Relaxed structures: Fm-3m PbSe(110) on I-43d Sc4C3(110)

3 cells of PbSe(110) on 2 of Sc4C3(110), with [1-1-2] along [001]; the film is strained by −4.4% and −4.4% in the plane and +4.2% along its normal. The learned potential PET-MAD placed the film on the substrate, for up to three pairs of terminations. DFT then relaxed up to 6 Å on each side of the interface, with the rest of the substrate held and the rest of the film rigid, and the same atoms of each slab alone.

The interface (54 C, 33 Pb, 72 Sc and 33 Se atoms), relaxed in r2SCAN+rVV10:
192
Lattice="4.1534 5.8738 0 -8.3068 5.8738 0 0 0 60.48" pbc="T T F"
Sc 1.478 2.599 6.606
Sc -0.599 8.473 6.606
Sc -4.032 6.428 6.902
Sc 2.198 6.428 6.902
C -0.371 1.999 7.334
C -2.448 7.873 7.334
C -5.685 7.377 8.006
C 0.545 7.377 8.006
C -3.569 4.795 8.42
C 2.661 4.795 8.42
Sc -7.935 6.173 8.661
Sc -1.705 6.173 8.661
Sc -1.645 2.975 8.899
Sc -3.722 8.849 8.899
Sc 1.463 3.024 9.307
Sc -0.614 8.898 9.307
Sc -4.977 6.101 9.704
Sc 1.253 6.101 9.704
C -0.537 4.737 9.926
C -2.614 10.611 9.926
C -0.528 1.443 10.446
C -2.604 7.316 10.446
C -3.681 2.607 11.163
Sc -2.845 4.689 11.201
C -5.758 8.481 11.163
Sc -4.922 10.563 11.201
Sc -7.071 6.737 11.72
Sc -0.841 6.737 11.72
Sc 0.209 3.796 11.762
Sc -1.867 9.669 11.762
Sc -1.868 1.763 12.224
Sc -3.945 7.637 12.224
C -4.673 5.507 12.35
C 1.558 5.507 12.35
C -1.557 4.405 12.985
C -3.634 10.279 12.985
C 0.519 1.836 13.621
C -1.557 7.709 13.621
Sc -3.945 3.232 13.746
Sc 2.285 3.232 13.746
Sc -5.817 5.874 14.257
Sc -2.702 5.874 14.257
Sc 0.413 5.874 14.257
Sc 3.528 5.874 14.257
Sc -0.83 3.232 14.768
Sc -2.906 9.106 14.768
C -2.596 1.836 14.893
C -4.673 7.709 14.893
C -4.673 4.405 15.529
C 1.558 4.405 15.529
C -7.788 5.507 16.165
C -1.558 5.507 16.165
Sc 1.247 1.763 16.29
Sc -0.83 7.637 16.29
Sc -2.906 3.816 16.801
Sc -3.945 6.753 16.801
Sc 2.285 6.753 16.801
Sc -4.983 9.689 16.801
Sc -6.022 4.7 17.311
Sc 0.208 4.7 17.311
C -0.519 2.57 17.436
C -2.596 8.444 17.436
C -5.711 7.342 18.072
C 0.519 7.342 18.072
C -3.634 4.772 18.708
C 2.596 4.772 18.708
Sc 0.209 0.295 18.833
Sc -1.868 6.169 18.833
Sc -1.664 2.937 19.344
Sc 1.451 2.937 19.344
Sc -3.741 8.811 19.344
Sc -0.625 8.811 19.344
Sc -4.983 6.169 19.855
Sc 1.247 6.169 19.855
C -6.749 4.772 19.98
C -0.519 4.772 19.98
C -0.519 1.468 20.616
C -2.596 7.342 20.616
C -3.634 2.57 21.251
C -5.711 8.444 21.251
Sc -2.906 4.7 21.377
Sc 3.324 4.7 21.377
Sc 0.208 3.816 21.887
Sc -7.06 6.753 21.887
Sc -0.83 6.753 21.887
Sc -1.868 9.689 21.887
Sc -1.868 1.763 22.398
Sc -3.945 7.637 22.398
C -4.673 5.507 22.523
C 1.558 5.507 22.523
C -1.557 4.405 23.159
C -3.634 10.279 23.159
C 0.519 1.836 23.795
C -1.557 7.709 23.795
Sc -6.012 9.097 23.914
Sc -3.956 3.213 23.989
Sc -2.695 5.861 24.346
Sc -5.831 5.859 24.408
Sc 0.435 5.857 24.462
Sc 3.481 5.86 24.462
Sc -2.929 9.147 24.943
Sc -0.871 3.245 24.953
C -4.624 7.677 24.964
C 1.534 7.708 25.186
C 1.617 4.364 25.703
C -4.683 4.442 25.759
C -1.537 5.444 26.158
C -3.663 11.326 26.277
Sc 1.193 1.766 26.377
Sc -0.867 7.569 26.475
Sc -3.866 6.711 26.77
Sc -2.859 3.808 27.032
Sc -4.949 9.59 27.137
Sc 2.416 6.785 27.205
Sc 0.22 4.766 27.401
Sc -6.089 4.898 27.523
C -0.478 2.694 27.563
C -2.645 8.495 27.75
C -5.648 7.327 28.04
C 0.472 7.264 28.245
C 1.994 4.598 28.928
C -3.928 4.823 28.908
Sc -0.868 8.635 29.212
Sc 1.15 2.492 29.299
Sc -3.982 7.074 29.446
Pb -1.878 4.343 29.967
Sc 0.959 6.209 30.054
Pb -4.446 10.64 30.191
Se -1.103 1.578 31.111
Se -1.49 7.209 31.285
Se -5.494 7.741 31.505
Pb -5.463 4.786 31.669
Se -3.37 4.644 33.545
Se 0.759 4.672 33.52
Pb 0.672 1.792 33.681
Pb 0.765 7.546 33.672
Pb -3.396 7.618 33.734
Se -3.414 10.542 33.663
Se -1.372 1.72 35.844
Pb -5.463 4.662 35.824
Pb -1.248 4.662 35.768
Pb 2.766 4.654 35.762
Se -5.501 7.589 35.844
Se -1.268 7.584 35.824
Pb 0.752 1.714 38.105
Se -3.401 4.651 38.105
Se 0.752 4.651 38.105
Pb -3.401 7.588 38.105
Pb 0.752 7.588 38.105
Se -3.401 10.525 38.105
Se -1.325 1.714 40.369
Pb -5.478 4.651 40.369
Pb -1.325 4.651 40.369
Pb 2.829 4.651 40.369
Se -5.478 7.588 40.369
Se -1.325 7.588 40.369
Pb 0.752 1.714 42.633
Se -3.401 4.651 42.633
Se 0.752 4.651 42.633
Pb -3.401 7.588 42.633
Pb 0.752 7.588 42.633
Se -3.401 10.525 42.633
Se -1.325 1.714 44.897
Pb -5.478 4.651 44.897
Pb -1.325 4.651 44.897
Pb 2.829 4.651 44.897
Se -5.478 7.588 44.897
Se -1.325 7.588 44.897
Pb 0.752 1.714 47.161
Se -3.401 4.651 47.161
Se 0.752 4.651 47.161
Pb -3.401 7.588 47.161
Pb 0.752 7.588 47.161
Se -3.401 10.525 47.161
Se -1.326 1.714 49.315
Pb -5.477 4.647 49.325
Pb -1.323 4.647 49.325
Pb 2.83 4.647 49.325
Se -5.479 7.588 49.315
Se -1.326 7.588 49.315
Pb 0.749 1.71 51.815
Se -3.397 4.647 51.807
Se 0.756 4.647 51.807
Pb -3.405 7.584 51.815
Pb 0.749 7.584 51.815
Se -3.397 10.521 51.807
Se -1.328 1.706 53.83
Pb -5.473 4.643 53.812
Pb -1.319 4.643 53.812
Pb 2.834 4.643 53.812
Se -5.482 7.58 53.83
Se -1.328 7.58 53.83

The strained slab of Fm-3m PbSe(110) alone (33 Pb and 33 Se atoms), relaxed in r2SCAN+rVV10:
66
Lattice="4.1534 5.8738 0 -8.3068 5.8738 0 0 0 35.84" pbc="T T F"
Se -1.306 1.71 6.723
Pb -5.462 4.624 6.74
Pb -1.308 4.624 6.738
Pb 2.843 4.622 6.738
Se -5.46 7.585 6.728
Se -1.307 7.585 6.723
Pb 0.772 1.703 8.739
Se -3.386 4.643 8.742
Se 0.768 4.638 8.743
Pb -3.387 7.578 8.738
Pb 0.772 7.575 8.738
Se -3.387 10.515 8.744
Se -1.305 1.703 11.235
Pb -5.461 4.639 11.222
Pb -1.309 4.637 11.221
Pb 2.844 4.637 11.223
Se -5.461 7.576 11.237
Se -1.307 7.576 11.232
Pb 0.769 1.701 13.392
Se -3.385 4.638 13.392
Se 0.769 4.638 13.392
Pb -3.385 7.574 13.392
Pb 0.769 7.574 13.392
Se -3.385 10.511 13.392
Se -1.308 1.701 15.656
Pb -5.461 4.638 15.656
Pb -1.308 4.638 15.656
Pb 2.845 4.638 15.656
Se -5.461 7.574 15.656
Se -1.308 7.574 15.656
Pb 0.769 1.701 17.92
Se -3.385 4.638 17.92
Se 0.769 4.638 17.92
Pb -3.385 7.574 17.92
Pb 0.769 7.574 17.92
Se -3.385 10.511 17.92
Se -1.308 1.701 20.184
Pb -5.461 4.638 20.184
Pb -1.308 4.638 20.184
Pb 2.845 4.638 20.184
Se -5.461 7.574 20.184
Se -1.308 7.574 20.184
Pb 0.769 1.701 22.449
Se -3.385 4.638 22.449
Se 0.769 4.638 22.449
Pb -3.385 7.574 22.449
Pb 0.769 7.574 22.449
Se -3.385 10.511 22.449
Se -1.309 1.701 24.602
Pb -5.46 4.633 24.613
Pb -1.307 4.633 24.613
Pb 2.847 4.633 24.613
Se -5.463 7.575 24.602
Se -1.309 7.575 24.602
Pb 0.765 1.697 27.102
Se -3.38 4.633 27.094
Se 0.773 4.633 27.094
Pb -3.388 7.571 27.102
Pb 0.766 7.571 27.102
Se -3.38 10.507 27.094
Se -1.312 1.692 29.117
Pb -5.456 4.63 29.1
Pb -1.302 4.63 29.1
Pb 2.851 4.63 29.1
Se -5.465 7.566 29.117
Se -1.312 7.566 29.117

The interface (54 C, 33 Pb, 72 Sc and 33 Se atoms), relaxed in r2SCAN+rVV10:
192
Lattice="4.1534 5.8738 0 -8.3068 5.8738 0 0 0 60.48" pbc="T T F"
Sc -2.844 3.033 6.678
Sc -4.921 8.907 6.678
Sc -5.584 5.035 7.039
Sc 0.646 5.035 7.039
C -0.816 3.442 7.16
C -2.892 9.315 7.16
C -5.887 7.149 7.818
C 0.343 7.149 7.818
C -3.681 4.554 8.213
C 2.549 4.554 8.213
Sc -8.104 6.019 8.456
Sc -1.874 6.019 8.456
Sc 1.414 2.843 9.045
Sc -0.663 8.717 9.045
Sc -1.598 3.063 9.146
Sc -3.675 8.937 9.146
Sc -4.972 6.176 9.598
Sc 1.259 6.176 9.598
C -6.831 4.885 9.926
C -0.601 4.885 9.926
C -0.565 1.365 10.242
C -2.642 7.239 10.242
C -5.715 8.434 10.983
C 0.515 8.434 10.983
Sc -2.888 4.703 11.15
Sc -4.965 10.576 11.15
Sc -7.077 6.736 11.591
Sc -0.847 6.736 11.591
Sc 0.237 3.838 11.661
Sc -1.839 9.712 11.661
Sc -1.868 1.763 12.133
Sc -3.945 7.637 12.133
C -4.673 5.507 12.258
C 1.558 5.507 12.258
C -1.557 4.405 12.894
C -3.634 10.279 12.894
C 0.519 1.836 13.53
C -1.557 7.709 13.53
Sc -3.945 3.232 13.655
Sc 2.285 3.232 13.655
Sc -5.817 5.874 14.166
Sc -2.702 5.874 14.166
Sc 0.413 5.874 14.166
Sc 3.528 5.874 14.166
Sc -0.83 3.232 14.676
Sc -2.906 9.106 14.676
C -2.596 1.836 14.802
C -4.673 7.709 14.802
C -4.673 4.405 15.437
C 1.558 4.405 15.437
C -7.788 5.507 16.073
C -1.558 5.507 16.073
Sc 1.247 1.763 16.198
Sc -0.83 7.637 16.198
Sc -2.906 3.816 16.709
Sc -3.945 6.753 16.709
Sc 2.285 6.753 16.709
Sc -4.983 9.689 16.709
Sc -6.022 4.7 17.22
Sc 0.208 4.7 17.22
C -0.519 2.57 17.345
C -2.596 8.444 17.345
C -5.711 7.342 17.981
C 0.519 7.342 17.981
C -3.634 4.772 18.617
C 2.596 4.772 18.617
Sc 0.209 0.295 18.742
Sc -1.868 6.169 18.742
Sc -1.664 2.937 19.253
Sc 1.451 2.937 19.253
Sc -3.741 8.811 19.253
Sc -0.625 8.811 19.253
Sc -4.983 6.169 19.763
Sc 1.247 6.169 19.763
C -6.749 4.772 19.888
C -0.519 4.772 19.888
C -0.519 1.468 20.524
C -2.596 7.342 20.524
C -3.634 2.57 21.16
C -5.711 8.444 21.16
Sc -2.906 4.7 21.285
Sc 3.324 4.7 21.285
Sc 0.208 3.816 21.796
Sc -7.06 6.753 21.796
Sc -0.83 6.753 21.796
Sc -1.868 9.689 21.796
Sc -1.868 1.763 22.307
Sc -3.945 7.637 22.307
C -4.673 5.507 22.432
C 1.558 5.507 22.432
C -1.557 4.405 23.068
C -3.634 10.279 23.068
C 0.519 1.836 23.704
C -1.557 7.709 23.704
Sc -3.946 3.224 23.847
Sc -6.011 9.11 23.862
Sc -2.718 5.887 24.304
Sc 3.529 5.902 24.343
Sc 0.413 5.837 24.367
Sc -5.814 5.872 24.364
Sc -0.851 3.251 24.816
Sc -2.931 9.084 24.861
C -4.691 7.699 25.032
C 1.545 7.705 25
C -4.647 4.408 25.684
C 1.56 4.355 25.704
C -1.418 5.378 25.936
C -7.718 5.538 26.172
Sc 1.293 1.849 26.343
Sc -0.824 7.62 26.323
Sc -2.801 3.91 26.831
Sc 2.18 6.734 26.968
Sc -3.915 6.787 27.027
Sc -4.852 9.816 26.954
Sc -6.047 4.705 27.359
Sc 0.055 4.732 27.413
C -2.608 8.471 27.445
C -0.678 2.553 27.66
C 0.337 7.104 28.119
C -5.846 7.108 28.176
Sc 0.28 0.803 28.805
C 2.868 4.96 28.825
C -2.584 5.151 28.77
Sc -1.681 7.302 29.164
Sc -1.914 3.109 29.475
Sc -5.585 8.699 29.636
Pb -4.367 5.314 30.201
Pb 1.018 5.731 30.168
Se 0.384 2.365 31.028
Se -3.562 7.989 31.236
Se 0.434 8.392 31.351
Pb -3.548 10.991 31.602
Se 2.608 5.217 33.399
Pb -1.627 2.357 33.552
Se -5.716 5.212 33.648
Se -1.539 5.22 33.613
Pb -1.544 8.082 33.649
Pb -5.741 8.132 33.688
Pb 0.467 5.218 35.737
Se 0.501 2.298 35.797
Pb -3.571 5.219 35.76
Se -3.683 8.167 35.783
Se 0.53 8.159 35.781
Pb -3.668 11.109 35.779
Pb -1.57 2.293 38.065
Se -5.723 5.23 38.065
Se -1.57 5.23 38.065
Se 2.584 5.23 38.065
Pb -5.723 8.167 38.065
Pb -1.57 8.167 38.065
Se 0.507 2.293 40.329
Pb -3.647 5.23 40.329
Pb 0.507 5.23 40.329
Se -3.647 8.167 40.329
Se 0.507 8.167 40.329
Pb -3.647 11.104 40.329
Pb -1.57 2.293 42.593
Se -5.723 5.23 42.593
Se -1.57 5.23 42.593
Se 2.584 5.23 42.593
Pb -5.723 8.167 42.593
Pb -1.57 8.167 42.593
Se 0.507 2.293 44.858
Pb -3.647 5.23 44.858
Pb 0.507 5.23 44.858
Se -3.647 8.167 44.858
Se 0.507 8.167 44.858
Pb -3.647 11.104 44.858
Pb -1.57 2.293 47.122
Se -5.723 5.23 47.122
Se -1.57 5.23 47.122
Se 2.584 5.23 47.122
Pb -5.723 8.167 47.122
Pb -1.57 8.167 47.122
Se 0.506 2.293 49.275
Pb -3.645 5.226 49.286
Pb 0.508 5.226 49.286
Se -3.648 8.167 49.275
Se 0.506 8.167 49.275
Pb -3.645 11.1 49.286
Pb -1.573 2.289 51.775
Se -5.719 5.226 51.767
Se -1.565 5.226 51.767
Se 2.588 5.226 51.767
Pb -5.726 8.163 51.775
Pb -1.573 8.163 51.775
Se 0.503 2.284 53.791
Pb -3.641 5.222 53.773
Pb 0.512 5.222 53.773
Se -3.65 8.158 53.791
Se 0.503 8.158 53.791
Pb -3.641 11.096 53.773
